Relaxed crystal structures

P3N5 (Imm2), relaxed in PBE:
{"group": "Imm2", "cell": {"a": 13.643, "b": 2.634, "c": 4.586}, "sites": [["P", "2a", 0, 0, 0.311], ["P", "4c", 0.3131, 0, 0.7047], ["N", "2b", 0, 0.5, 0.5046], ["N", "4c", 0.1044, 0, 0.1063], ["N", "4c", 0.2644, 0.5, -0.0864]]}

SiBCP (R3m), relaxed in PBE:
{"group": "R3m", "cell": {"a": 3.162, "c": 15.765}, "sites": [["C", "3a", 0, 0, 0], ["B", "3a", 0, 0, 0.1063], ["P", "3a", 0, 0, 0.4848], ["Si", "3a", 0, 0, 0.6299]]}

SiBCP (R3m), relaxed in PBE:
{"group": "R3m", "cell": {"a": 3.151, "c": 15.573}, "sites": [["Si", "3a", 0, 0, 0], ["B", "3a", 0, 0, 0.1304], ["P", "3a", 0, 0, 0.5051], ["C", "3a", 0, 0, 0.6244]]}

SiBCP (R3m), relaxed in PBE:
{"group": "R3m", "cell": {"a": 3.153, "c": 77.682}, "sites": [["C", "3a", 0, 0, 0], ["B", "3a", 0, 0, 0.0212], ["P", "3a", 0, 0, 0.6974], ["B", "3a", 0, 0, 0.7226], ["P", "3a", 0, 0, 0.3979], ["B", "3a", 0, 0, 0.4233], ["P", "3a", 0, 0, 0.0985], ["B", "3a", 0, 0, 0.1239], ["P", "3a", 0, 0, 0.7991], ["B", "3a", 0, 0, 0.8245], ["P", "3a", 0, 0, 0.4997], ["Si", "3a", 0, 0, 0.5294], ["C", "3a", 0, 0, 0.2033], ["Si", "3a", 0, 0, 0.2282], ["C", "3a", 0, 0, 0.9024], ["Si", "3a", 0, 0, 0.9272], ["C", "3a", 0, 0, 0.6016], ["Si", "3a", 0, 0, 0.6263], ["C", "3a", 0, 0, 0.3007], ["Si", "3a", 0, 0, 0.3254]]}

SiBCP (P3m1), relaxed in PBE:
{"group": "P3m1", "cell": {"a": 3.153, "c": 25.9}, "sites": [["C", "1a", 0, 0, 0], ["B", "1a", 0, 0, 0.0639], ["P", "1c", "2/3", "1/3", 0.0922], ["B", "1c", "2/3", "1/3", 0.1679], ["P", "1b", "1/3", "2/3", 0.1937], ["B", "1b", "1/3", "2/3", 0.2698], ["P", "1a", 0, 0, 0.2955], ["B", "1a", 0, 0, 0.3715], ["P", "1c", "2/3", "1/3", 0.3972], ["B", "1c", "2/3", "1/3", 0.4733], ["P", "1b", "1/3", "2/3", 0.499], ["Si", "1b", "1/3", "2/3", 0.588], ["C", "1c", "2/3", "1/3", 0.61], ["Si", "1c", "2/3", "1/3", 0.6846], ["C", "1a", 0, 0, 0.7072], ["Si", "1a", 0, 0, 0.7818], ["C", "1c", "2/3", "1/3", 0.8048], ["Si", "1c", "2/3", "1/3", 0.8793], ["C", "1b", "1/3", "2/3", 0.9021], ["Si", "1b", "1/3", "2/3", 0.9766]]}

SiB4CP4 (R3m), relaxed in PBE:
{"group": "R3m", "cell": {"a": 3.192, "c": 78.505}, "sites": [["C", "3a", 0, 0, 0], ["B", "3a", 0, 0, 0.0214], ["P", "3a", 0, 0, 0.6972], ["B", "3a", 0, 0, 0.7222], ["P", "3a", 0, 0, 0.3973], ["B", "3a", 0, 0, 0.4223], ["P", "3a", 0, 0, 0.0974], ["B", "3a", 0, 0, 0.1225], ["P", "3a", 0, 0, 0.7976], ["B", "3a", 0, 0, 0.8227], ["P", "3a", 0, 0, 0.4977], ["B", "3a", 0, 0, 0.5228], ["P", "3a", 0, 0, 0.1979], ["B", "3a", 0, 0, 0.223], ["P", "3a", 0, 0, 0.898], ["B", "3a", 0, 0, 0.9232], ["P", "3a", 0, 0, 0.5982], ["Si", "3a", 0, 0, 0.6276], ["C", "3a", 0, 0, 0.3011], ["Si", "3a", 0, 0, 0.3262]]}

Si3B7C3P7 (R3m), relaxed in PBE:
{"group": "R3m", "cell": {"a": 3.178, "c": 78.24}, "sites": [["C", "3a", 0, 0, 0], ["B", "3a", 0, 0, 0.0213], ["P", "3a", 0, 0, 0.6972], ["B", "3a", 0, 0, 0.7223], ["P", "3a", 0, 0, 0.3975], ["B", "3a", 0, 0, 0.4226], ["P", "3a", 0, 0, 0.0978], ["B", "3a", 0, 0, 0.1229], ["P", "3a", 0, 0, 0.7981], ["B", "3a", 0, 0, 0.8232], ["P", "3a", 0, 0, 0.4984], ["B", "3a", 0, 0, 0.5235], ["P", "3a", 0, 0, 0.1987], ["B", "3a", 0, 0, 0.2239], ["P", "3a", 0, 0, 0.899], ["Si", "3a", 0, 0, 0.9284], ["C", "3a", 0, 0, 0.6021], ["Si", "3a", 0, 0, 0.627], ["C", "3a", 0, 0, 0.301], ["Si", "3a", 0, 0, 0.3258]]}
